Relaxed structures from a DFT study of SiF2 adsorbed on Si-terminated NbSi2(10-12)

They can include metastable forms and reference structures, such as a clean host or a free molecule. Learned potentials proposed many of the starting structures, and made any amorphous part.

A slab (F2Nb27Si61), relaxed in rev-vdW-DF2 with the first 45 atoms held:
90
Lattice="14.3393 0 0 -4.658 10.7008 0 0 0 22.5" pbc="T T F"
Si 10.837 1.617 6
Si 6.56 2.243 6.037
Si -0.275 5.184 6
Si 9.787 5.81 6.037
Si 2.952 8.751 6
Si -1.325 9.377 6.037
Si 13.782 0.504 6.487
Si 2.67 4.071 6.487
Si 5.897 7.638 6.487
Nb 8.364 0.541 6.881
Si 4.105 1.081 6.863
Nb 11.592 4.108 6.881
Si 7.332 4.648 6.863
Nb 0.479 7.674 6.881
Si 10.559 8.215 6.863
Nb 0.284 2.986 7.313
Nb 3.511 6.553 7.313
Nb 6.738 10.12 7.313
Nb 1.702 0.082 7.744
Nb 4.929 3.648 7.744
Nb 8.156 7.215 7.744
Si 9.119 3.031 7.763
Si -1.993 6.598 7.763
Si 1.234 10.165 7.763
Si 12.238 1.901 8.138
Si 1.126 5.468 8.138
Si 4.353 9.035 8.138
Si 6.803 2.023 8.588
Si 2.526 2.649 8.626
Si 10.03 5.59 8.588
Si 5.753 6.216 8.626
Si -1.082 9.157 8.588
Si 8.981 9.783 8.626
Si 9.748 0.911 9.076
Si -1.364 4.478 9.076
Si 1.863 8.045 9.076
Nb 4.331 0.947 9.47
Si 0.071 1.487 9.451
Nb 7.558 4.514 9.47
Si 3.298 5.054 9.451
Nb 10.785 8.081 9.47
Si 6.525 8.621 9.451
Nb 10.589 3.393 9.901
Nb -0.523 6.96 9.901
Nb 2.704 10.526 9.901
Nb 12.003 0.495 10.307
Si 5.088 3.432 10.323
Nb 0.896 4.06 10.304
Si 8.311 6.995 10.325
Nb 4.121 7.624 10.309
Si -2.816 10.561 10.333
Si 8.22 2.304 10.713
Si 11.448 5.871 10.71
Si 0.346 9.426 10.71
Si 12.828 3.071 11.182
Si 1.72 6.63 11.177
Si 9.176 9.56 11.233
Si 4.951 10.203 11.179
Si 2.724 2.42 11.252
Si 5.953 5.997 11.261
Si 5.698 1.321 11.733
Si 8.937 4.898 11.708
Si -2.177 8.463 11.706
Nb 0.294 1.388 12.033
Nb 3.526 4.952 12.043
Nb 6.765 8.52 12.035
Si 10.468 1.896 12.213
Si -0.651 5.461 12.207
Si 2.603 9.012 12.195
Nb 3.37 0.194 12.441
Nb 6.592 3.77 12.416
Nb 9.817 7.346 12.42
Si 12.27 0.231 12.947
Nb 7.965 0.883 12.867
Si 1.136 3.794 12.942
Nb 11.192 4.456 12.867
Si 4.396 7.362 12.948
Nb 0.079 8.013 12.876
Si 4.202 2.707 13.203
Si 7.433 6.207 13.213
Si -3.716 9.776 13.223
Si 12.808 2.604 13.581
Si 8.926 3.293 13.595
Si 1.69 6.163 13.578
Si -2.185 6.847 13.602
Si 4.934 9.741 13.578
Si 1.098 10.366 13.588
Si 3.054 0.85 14.847
F 1.806 1.584 15.56
F 4.018 0.634 16.119

A slab (F2Nb27Si61), relaxed in rev-vdW-DF2 with the first 45 atoms held:
90
Lattice="14.3393 0 0 -4.658 10.7008 0 0 0 22.5" pbc="T T F"
Si 10.837 1.617 6
Si 6.56 2.243 6.037
Si -0.275 5.184 6
Si 9.787 5.81 6.037
Si 2.952 8.751 6
Si -1.325 9.377 6.037
Si 13.782 0.504 6.487
Si 2.67 4.071 6.487
Si 5.897 7.638 6.487
Nb 8.364 0.541 6.881
Si 4.105 1.081 6.863
Nb 11.592 4.108 6.881
Si 7.332 4.648 6.863
Nb 0.479 7.674 6.881
Si 10.559 8.215 6.863
Nb 0.284 2.986 7.313
Nb 3.511 6.553 7.313
Nb 6.738 10.12 7.313
Nb 1.702 0.082 7.744
Nb 4.929 3.648 7.744
Nb 8.156 7.215 7.744
Si 9.119 3.031 7.763
Si -1.993 6.598 7.763
Si 1.234 10.165 7.763
Si 12.238 1.901 8.138
Si 1.126 5.468 8.138
Si 4.353 9.035 8.138
Si 6.803 2.023 8.588
Si 2.526 2.649 8.626
Si 10.03 5.59 8.588
Si 5.753 6.216 8.626
Si -1.082 9.157 8.588
Si 8.981 9.783 8.626
Si 9.748 0.911 9.076
Si -1.364 4.478 9.076
Si 1.863 8.045 9.076
Nb 4.331 0.947 9.47
Si 0.071 1.487 9.451
Nb 7.558 4.514 9.47
Si 3.298 5.054 9.451
Nb 10.785 8.081 9.47
Si 6.525 8.621 9.451
Nb 10.589 3.393 9.901
Nb -0.523 6.96 9.901
Nb 2.704 10.526 9.901
Nb 12.009 0.496 10.315
Si 5.079 3.422 10.32
Nb 0.894 4.061 10.308
Si 8.313 6.996 10.32
Nb 4.119 7.629 10.311
Si -2.794 10.565 10.321
Si 8.213 2.292 10.706
Si 11.449 5.887 10.707
Si 0.331 9.44 10.712
Si 12.848 3.062 11.142
Si 5.949 6 11.238
Si 1.724 6.636 11.182
Si 4.948 10.2 11.184
Si 2.727 2.434 11.26
Si 9.177 9.571 11.261
Si 5.705 1.33 11.716
Si 8.949 4.895 11.703
Si -2.172 8.473 11.697
Nb 0.311 1.377 12.04
Nb 3.539 4.952 12.039
Nb 6.762 8.52 12.036
Si 10.452 1.895 12.206
Si -0.648 5.471 12.2
Si 2.574 9.028 12.213
Nb 3.36 0.208 12.409
Nb 6.582 3.783 12.402
Nb 9.812 7.345 12.402
Nb 7.964 0.875 12.868
Si 1.155 3.804 12.94
Nb 11.222 4.46 12.883
Nb 0.073 8.014 12.87
Si 12.245 0.212 12.96
Si 4.386 7.351 12.95
Si 4.2 2.641 13.213
Si 7.406 6.221 13.189
Si -3.682 9.765 13.21
Si 12.814 2.566 13.509
Si 8.847 3.256 13.576
Si 1.701 6.173 13.582
Si -2.186 6.88 13.611
Si 4.899 9.707 13.581
Si 1.029 10.425 13.6
Si 10.504 4.506 15.272
F 9.682 5.63 16.076
F 10.814 3.434 16.429

A slab (F2Nb27Si61), relaxed in rev-vdW-DF2 with the first 45 atoms held:
90
Lattice="14.3393 0 0 -4.658 10.7008 0 0 0 22.5" pbc="T T F"
Si 10.837 1.617 6
Si 6.56 2.243 6.037
Si -0.275 5.184 6
Si 9.787 5.81 6.037
Si 2.952 8.751 6
Si -1.325 9.377 6.037
Si 13.782 0.504 6.487
Si 2.67 4.071 6.487
Si 5.897 7.638 6.487
Nb 8.364 0.541 6.881
Si 4.105 1.081 6.863
Nb 11.592 4.108 6.881
Si 7.332 4.648 6.863
Nb 0.479 7.674 6.881
Si 10.559 8.215 6.863
Nb 0.284 2.986 7.313
Nb 3.511 6.553 7.313
Nb 6.738 10.12 7.313
Nb 1.702 0.082 7.744
Nb 4.929 3.648 7.744
Nb 8.156 7.215 7.744
Si 9.119 3.031 7.763
Si -1.993 6.598 7.763
Si 1.234 10.165 7.763
Si 12.238 1.901 8.138
Si 1.126 5.468 8.138
Si 4.353 9.035 8.138
Si 6.803 2.023 8.588
Si 2.526 2.649 8.626
Si 10.03 5.59 8.588
Si 5.753 6.216 8.626
Si -1.082 9.157 8.588
Si 8.981 9.783 8.626
Si 9.748 0.911 9.076
Si -1.364 4.478 9.076
Si 1.863 8.045 9.076
Nb 4.331 0.947 9.47
Si 0.071 1.487 9.451
Nb 7.558 4.514 9.47
Si 3.298 5.054 9.451
Nb 10.785 8.081 9.47
Si 6.525 8.621 9.451
Nb 10.589 3.393 9.901
Nb -0.523 6.96 9.901
Nb 2.704 10.526 9.901
Nb 11.998 0.485 10.314
Si 5.099 3.429 10.316
Nb 0.897 4.052 10.309
Si 8.304 6.989 10.319
Nb 4.118 7.624 10.303
Si -2.795 10.566 10.37
Si 8.219 2.305 10.71
Si 11.459 5.869 10.707
Si 0.351 9.431 10.704
Si 9.249 9.565 11.107
Si 2.774 2.422 11.177
Si 12.845 3.06 11.199
Si 1.719 6.624 11.172
Si 4.954 10.184 11.172
Si 5.954 6.005 11.258
Si 5.7 1.32 11.743
Si 8.934 4.888 11.707
Si -2.185 8.46 11.7
Nb 3.532 4.945 12.044
Nb 0.311 1.354 12.134
Nb 6.8 8.525 12.065
Si 10.434 1.929 12.185
Si -0.664 5.458 12.223
Si 2.597 9.017 12.194
Nb 3.422 0.216 12.415
Nb 6.579 3.772 12.41
Nb 9.8 7.32 12.405
Si 12.221 0.255 12.949
Nb 7.977 0.888 12.864
Si 1.17 3.867 12.906
Nb 11.195 4.452 12.858
Si 4.412 7.386 12.941
Nb 0.088 8.028 12.86
Si 4.13 2.664 13.223
Si 7.425 6.169 13.218
Si 9.648 9.665 13.444
Si 12.726 2.574 13.623
Si 8.908 3.294 13.602
Si 1.754 6.237 13.59
Si -2.179 6.844 13.608
Si 4.981 9.788 13.578
Si 1.11 10.374 13.609
Si 1.905 1.449 14.193
F -2.104 10.691 14.761
F 1.668 2.173 15.615

A slab (F2Nb27Si61), relaxed in rev-vdW-DF2 with the first 45 atoms held:
90
Lattice="14.3393 0 0 -4.658 10.7008 0 0 0 22.5" pbc="T T F"
Si 10.837 1.617 6
Si 6.56 2.243 6.037
Si -0.275 5.184 6
Si 9.787 5.81 6.037
Si 2.952 8.751 6
Si -1.325 9.377 6.037
Si 13.782 0.504 6.487
Si 2.67 4.071 6.487
Si 5.897 7.638 6.487
Nb 8.364 0.541 6.881
Si 4.105 1.081 6.863
Nb 11.592 4.108 6.881
Si 7.332 4.648 6.863
Nb 0.479 7.674 6.881
Si 10.559 8.215 6.863
Nb 0.284 2.986 7.313
Nb 3.511 6.553 7.313
Nb 6.738 10.12 7.313
Nb 1.702 0.082 7.744
Nb 4.929 3.648 7.744
Nb 8.156 7.215 7.744
Si 9.119 3.031 7.763
Si -1.993 6.598 7.763
Si 1.234 10.165 7.763
Si 12.238 1.901 8.138
Si 1.126 5.468 8.138
Si 4.353 9.035 8.138
Si 6.803 2.023 8.588
Si 2.526 2.649 8.626
Si 10.03 5.59 8.588
Si 5.753 6.216 8.626
Si -1.082 9.157 8.588
Si 8.981 9.783 8.626
Si 9.748 0.911 9.076
Si -1.364 4.478 9.076
Si 1.863 8.045 9.076
Nb 4.331 0.947 9.47
Si 0.071 1.487 9.451
Nb 7.558 4.514 9.47
Si 3.298 5.054 9.451
Nb 10.785 8.081 9.47
Si 6.525 8.621 9.451
Nb 10.589 3.393 9.901
Nb -0.523 6.96 9.901
Nb 2.704 10.526 9.901
Nb 12.004 0.495 10.311
Si 5.091 3.431 10.321
Nb 0.897 4.063 10.315
Si 8.306 6.989 10.32
Nb 4.121 7.628 10.308
Si -2.799 10.563 10.32
Si 8.217 2.306 10.712
Si 11.44 5.859 10.706
Si 0.336 9.454 10.707
Si 1.736 6.629 11.142
Si 12.833 3.066 11.184
Si 9.176 9.567 11.238
Si 4.951 10.203 11.182
Si 2.722 2.437 11.261
Si 5.955 6.001 11.26
Si 5.713 1.339 11.697
Si 8.932 4.897 11.716
Si -2.163 8.462 11.703
Nb 0.308 1.386 12.036
Nb 3.538 4.944 12.04
Nb 6.766 8.519 12.039
Si 10.459 1.894 12.213
Si -0.66 5.461 12.206
Si 2.579 9.038 12.199
Nb 3.358 0.211 12.402
Nb 6.587 3.775 12.409
Nb 9.809 7.35 12.402
Nb 7.959 0.88 12.87
Nb 11.191 4.442 12.868
Si 4.382 7.371 12.94
Nb 0.109 8.027 12.882
Si 12.271 0.217 12.95
Si 1.133 3.778 12.961
Si 4.203 2.631 13.21
Si 7.427 6.208 13.213
Si -3.706 9.788 13.189
Si 1.7 6.132 13.509
Si 12.785 2.574 13.581
Si 8.914 3.291 13.601
Si -2.265 6.823 13.576
Si 4.928 9.739 13.582
Si 1.041 10.447 13.611
Si -0.609 8.08 15.271
F -1.434 9.206 16.068
F -0.299 7.014 16.433

A slab (F2Nb27Si61), relaxed in rev-vdW-DF2 with the first 45 atoms held:
90
Lattice="14.3393 0 0 -4.658 10.7008 0 0 0 22.5" pbc="T T F"
Si 10.837 1.617 6
Si 6.56 2.243 6.037
Si -0.275 5.184 6
Si 9.787 5.81 6.037
Si 2.952 8.751 6
Si -1.325 9.377 6.037
Si 13.782 0.504 6.487
Si 2.67 4.071 6.487
Si 5.897 7.638 6.487
Nb 8.364 0.541 6.881
Si 4.105 1.081 6.863
Nb 11.592 4.108 6.881
Si 7.332 4.648 6.863
Nb 0.479 7.674 6.881
Si 10.559 8.215 6.863
Nb 0.284 2.986 7.313
Nb 3.511 6.553 7.313
Nb 6.738 10.12 7.313
Nb 1.702 0.082 7.744
Nb 4.929 3.648 7.744
Nb 8.156 7.215 7.744
Si 9.119 3.031 7.763
Si -1.993 6.598 7.763
Si 1.234 10.165 7.763
Si 12.238 1.901 8.138
Si 1.126 5.468 8.138
Si 4.353 9.035 8.138
Si 6.803 2.023 8.588
Si 2.526 2.649 8.626
Si 10.03 5.59 8.588
Si 5.753 6.216 8.626
Si -1.082 9.157 8.588
Si 8.981 9.783 8.626
Si 9.748 0.911 9.076
Si -1.364 4.478 9.076
Si 1.863 8.045 9.076
Nb 4.331 0.947 9.47
Si 0.071 1.487 9.451
Nb 7.558 4.514 9.47
Si 3.298 5.054 9.451
Nb 10.785 8.081 9.47
Si 6.525 8.621 9.451
Nb 10.589 3.393 9.901
Nb -0.523 6.96 9.901
Nb 2.704 10.526 9.901
Nb 12.006 0.493 10.31
Si 5.069 3.432 10.327
Nb 0.891 4.061 10.305
Si 8.315 6.992 10.326
Nb 4.119 7.63 10.302
Si -2.802 10.559 10.323
Si 8.232 2.288 10.705
Si 11.452 5.871 10.713
Si 0.341 9.438 10.709
Si 2.731 2.431 11.234
Si 12.835 3.071 11.182
Si 5.923 5.983 11.241
Si 1.717 6.636 11.181
Si 4.949 10.197 11.174
Si 9.179 9.564 11.257
Si 5.693 1.348 11.725
Si 8.959 4.872 11.708
Si -2.175 8.461 11.706
Nb 0.313 1.385 12.033
Nb 3.52 4.954 12.037
Nb 6.755 8.52 12.041
Si 10.479 1.886 12.205
Si -0.642 5.464 12.213
Si 2.584 9.029 12.21
Nb 3.363 0.205 12.411
Nb 6.62 3.766 12.412
Nb 9.822 7.336 12.412
Si 12.274 0.232 12.949
Nb 7.961 0.887 12.874
Si 1.156 3.799 12.945
Nb 11.203 4.452 12.873
Si 4.368 7.362 12.944
Nb 0.081 8.023 12.866
Si 7.44 6.233 13.138
Si -3.679 9.778 13.208
Si 4.137 2.624 13.275
Si 12.82 2.598 13.58
Si 8.975 3.26 13.603
Si 1.698 6.176 13.58
Si -2.185 6.861 13.598
Si 4.931 9.749 13.576
Si 1.049 10.403 13.598
Si 5.788 3.86 14.795
F 4.918 5.002 15.532
F 6.286 3 16.061
